Relaxed structures: monolayer GeS on Zr(10-10)

The learned potential PET-MAD placed the sheet on the contact. DFT then relaxed the sheet and the contact's outer planes.

The sheet on a slab of the contact (Ge18S18Zr54), relaxed in r2SCAN+rVV10:
90
Lattice="-10.5975 0 0 -3.5325 -13.8201 0 0 0 26.2792" pbc="T T F"
Zr -6.084 -12.285 7.066
Zr -3.336 -10.749 7.066
Zr -11.186 -9.213 7.066
Zr -8.439 -7.678 7.066
Zr -5.691 -6.142 7.066
Zr -2.944 -4.607 7.066
Zr -10.794 -3.071 7.066
Zr -8.046 -1.536 7.066
Zr -5.299 0 7.066
Zr -11.382 -12.285 8.225
Zr -8.635 -10.749 8.225
Zr -5.888 -9.213 8.225
Zr -3.14 -7.678 8.225
Zr -10.99 -6.142 8.225
Zr -8.242 -4.607 8.225
Zr -5.495 -3.071 8.225
Zr -2.748 -1.536 8.225
Zr 0 0 8.225
Zr -7.457 -13.052 9.662
Zr -4.71 -11.517 9.662
Zr -12.56 -9.981 9.662
Zr -9.812 -8.446 9.662
Zr -7.065 -6.91 9.662
Zr -4.317 -5.375 9.662
Zr -1.57 -3.839 9.662
Zr -9.42 -2.303 9.662
Zr -6.672 -0.768 9.662
Zr -12.756 -13.052 11.085
Zr -10.009 -11.517 11.085
Zr -7.261 -9.981 11.085
Zr -4.514 -8.446 11.085
Zr -1.766 -6.91 11.085
Zr -9.616 -5.375 11.085
Zr -6.869 -3.839 11.085
Zr -4.121 -2.303 11.085
Zr -1.374 -0.768 11.085
Zr -3.303 -10.742 12.222
Zr -10.691 -3.013 12.204
Zr -6.128 -12.318 12.361
Zr -11.161 -9.225 12.395
Zr -7.972 -1.474 12.418
Zr -8.285 -7.536 12.509
Zr -2.883 -4.33 12.71
S -3.287 -6.803 13.118
Zr -9.059 -13.581 13.334
Zr -5.676 -6.094 13.764
Zr -5.564 -2.971 13.809
Zr -8.777 -10.413 13.917
Zr -8.567 -4.242 14.016
Zr -2.788 -1.353 14.02
Zr -11.303 -6.268 14.111
Zr -10.616 -0.224 14.062
Zr -6.081 -9.434 14.167
Zr -11.787 -11.785 14.399
Ge -4.36 -11.523 14.43
Zr -3.155 -8.842 14.632
Ge -0.838 -3.189 14.709
Ge -6.921 -12.33 14.956
Ge -8.256 -7.143 15.029
Ge -7.759 -1.009 15.039
Ge -10.814 -8.827 15.136
S -4.875 -1.173 15.383
Ge -3.157 -4.126 15.482
S -6.584 -4.483 15.574
S -10.233 -4.737 15.918
Ge -9.377 -12.315 15.965
S -12.859 -13.374 16.091
S -1.968 -0.016 16.052
Ge -2.385 -6.578 16.248
Ge -4.954 -7.073 16.29
S -12.308 -10.148 16.352
S -8.938 -9.951 16.401
S -5.074 -9.343 16.518
S -8.39 -6.932 17.294
S -7.263 -1.503 17.33
S -3.384 -3.336 17.543
S -10.733 -2.177 17.939
Ge -7.036 -4.994 17.983
Ge -9.201 -13.672 18.099
Ge -2.279 -1.346 18.158
S -12.172 -6.704 18.298
S -5.194 -6.252 18.35
Ge -10.239 -5.46 18.261
Ge -9.24 -0.492 18.44
S -3.63 -11.736 18.873
S -7.032 -11.573 18.871
Ge -12.403 -10.324 18.904
Ge -8.84 -10.169 19.062
Ge -5.263 -10.075 19.055
S -10.534 -11.861 19.179

The sheet on a slab of the contact (Ge18S18Zr72), relaxed in r2SCAN+rVV10:
108
Lattice="-10.5975 0 0 -3.5325 -13.8201 0 0 0 29.6234" pbc="T T F"
Zr -7.457 -13.052 7.107
Zr -4.71 -11.517 7.107
Zr -12.56 -9.981 7.107
Zr -9.812 -8.446 7.107
Zr -7.065 -6.91 7.107
Zr -4.317 -5.375 7.107
Zr -1.57 -3.839 7.107
Zr -9.42 -2.303 7.107
Zr -6.672 -0.768 7.107
Zr -12.756 -13.052 8.112
Zr -10.009 -11.517 8.112
Zr -7.261 -9.981 8.112
Zr -4.514 -8.446 8.112
Zr -1.766 -6.91 8.112
Zr -9.616 -5.375 8.112
Zr -6.869 -3.839 8.112
Zr -4.121 -2.303 8.112
Zr -1.374 -0.768 8.112
Zr -6.084 -12.285 9.773
Zr -3.336 -10.749 9.773
Zr -11.186 -9.213 9.773
Zr -8.439 -7.678 9.773
Zr -5.691 -6.142 9.773
Zr -2.944 -4.607 9.773
Zr -10.794 -3.071 9.773
Zr -8.046 -1.536 9.773
Zr -5.299 0 9.773
Zr -11.382 -12.285 10.931
Zr -8.635 -10.749 10.931
Zr -5.888 -9.213 10.931
Zr -3.14 -7.678 10.931
Zr -10.99 -6.142 10.931
Zr -8.242 -4.607 10.931
Zr -5.495 -3.071 10.931
Zr -2.748 -1.536 10.931
Zr 0 0 10.931
Zr -7.457 -13.052 12.591
Zr -4.71 -11.517 12.591
Zr -12.56 -9.981 12.591
Zr -9.812 -8.446 12.591
Zr -7.065 -6.91 12.591
Zr -4.317 -5.375 12.591
Zr -1.57 -3.839 12.591
Zr -9.42 -2.303 12.591
Zr -6.672 -0.768 12.591
Zr -12.756 -13.052 13.768
Zr -10.009 -11.517 13.768
Zr -7.261 -9.981 13.768
Zr -4.514 -8.446 13.768
Zr -1.766 -6.91 13.768
Zr -9.616 -5.375 13.768
Zr -6.869 -3.839 13.768
Zr -4.121 -2.303 13.768
Zr -1.374 -0.768 13.768
Zr -13.212 -10.576 15.185
Zr -8.566 -7.77 15.203
Zr -10.783 -3.07 15.285
Zr -5.623 -11.92 15.418
Zr -5.844 -6.245 15.406
Zr -7.984 -1.373 15.409
Zr -8.425 -13.509 15.499
Zr -3.027 -4.761 15.618
Zr -11.042 -9.016 15.688
Ge -8.62 -10.668 16.185
Zr -2.683 -1.736 16.347
Zr -5.409 -2.935 16.729
Zr -3.632 -13.644 16.785
Zr -8.171 -4.232 16.854
Zr -6.181 -9.156 17.011
Zr -3.116 -8.09 17.044
Zr -10.608 -6.202 17.036
Zr -11.068 -11.929 17.237
S -6.387 -0.497 17.265
S -6.377 -13.298 17.441
Ge -4.007 -10.746 17.424
Ge -7.767 -6.867 17.621
S -2.361 -5.796 17.806
Ge -9.029 -1.679 17.853
Ge -5.495 -5.699 17.993
Zr -9.062 -9.092 18.39
Ge -3.22 -3.429 18.439
Ge -0.962 -2.147 18.381
S -10.152 -4.13 18.569
S -13.389 -12.32 18.825
S -6.651 -3.614 18.831
S -6.957 -10.046 19.253
Ge -11.503 -10.344 19.575
S -2.497 -8.609 19.638
Ge -11.27 -7.09 19.589
Ge -10.045 -13.445 19.653
Ge -6.548 -13.128 20.058
S -8.233 -1.152 20.173
S -4.849 -6.022 20.259
S -4.748 -0.849 20.309
S -1.283 -1.129 20.458
S -9.893 -8.658 20.72
Ge -3.279 -4.255 20.873
Ge -13.536 -13.527 21.031
Ge -9.925 -4.121 21.13
S -8.326 -5.76 21.157
Ge -6.482 -4.373 21.154
S -11.829 -5.627 21.289
Ge -6.606 -9.543 21.616
S -11.819 -11.16 21.734
S -4.686 -10.969 21.722
Ge -3.05 -9.5 22.148
S -8.149 -11.28 22.172
Ge -9.893 -9.985 22.828
